Relaxed point defects in CuAlBe2Te4 (I-42m)

Each is one defect in a periodic cell, named by the atoms that it adds and removes. Nearby atoms may have rearranged, and its site needn't be the most stable one. Unless it was free, the lattice is the bulk crystal's, which may come from another functional.

One Cu vacancy (Al8Be16Cu7Te32), relaxed in r2SCAN+rVV10:
63
Lattice="-11.6281 0 0 0 -11.6281 0 17.4421 17.4421 11.6925" pbc="T T T"
Al -8.755 -8.755 0.041
Cu -5.814 -5.814 0
Cu 0 -5.814 0
Al -2.873 -2.873 0.041
Cu -5.814 0 0
Te -1.357 -1.357 1.501
Te 1.357 1.357 1.501
Te -7.239 -7.239 1.554
Te -1.424 -7.249 1.552
Te -4.389 -4.389 1.554
Te 1.424 -4.379 1.552
Te -7.249 -1.424 1.552
Te -4.379 1.424 1.552
Be -2.904 -5.818 2.916
Be 2.904 -5.81 2.916
Be -5.818 -2.904 2.916
Be -0.034 -2.876 2.893
Be -2.876 -0.034 2.893
Be 2.876 0.034 2.893
Be -5.81 2.904 2.916
Be 0.034 2.876 2.893
Te -1.484 -4.328 4.282
Te 4.327 -4.327 4.289
Te -4.328 -1.484 4.282
Te 1.483 -1.483 4.283
Te -1.483 1.483 4.283
Te 4.328 1.484 4.282
Te -4.327 4.327 4.289
Te 1.484 4.328 4.282
Cu 2.901 -2.901 5.848
Al 0 0 5.841
Al 5.814 0 5.846
Cu -2.901 2.901 5.848
Cu 2.913 2.913 5.845
Al 0 5.814 5.846
Cu 8.715 8.715 5.845
Al 5.814 5.814 5.851
Te 1.487 1.487 7.403
Te 7.298 1.486 7.411
Te 4.331 4.331 7.41
Te 10.142 4.33 7.411
Te 1.486 7.298 7.411
Te 7.297 7.297 7.41
Te 4.33 10.142 7.411
Te 10.142 10.142 7.403
Be 5.848 2.938 8.799
Be 11.632 2.91 8.776
Be 2.938 5.848 8.799
Be 8.69 5.78 8.799
Be 5.78 8.69 8.799
Be 11.624 8.718 8.776
Be 2.91 11.632 8.776
Be 8.718 11.624 8.776
Te 13.063 4.39 10.14
Te 10.193 7.238 10.14
Te 7.238 10.193 10.14
Te 13.054 10.203 10.139
Te 4.39 13.063 10.14
Te 10.203 13.054 10.139
Te 7.171 4.457 10.192
Te 4.457 7.171 10.192
Al 14.569 8.687 11.652
Al 8.687 14.569 11.652
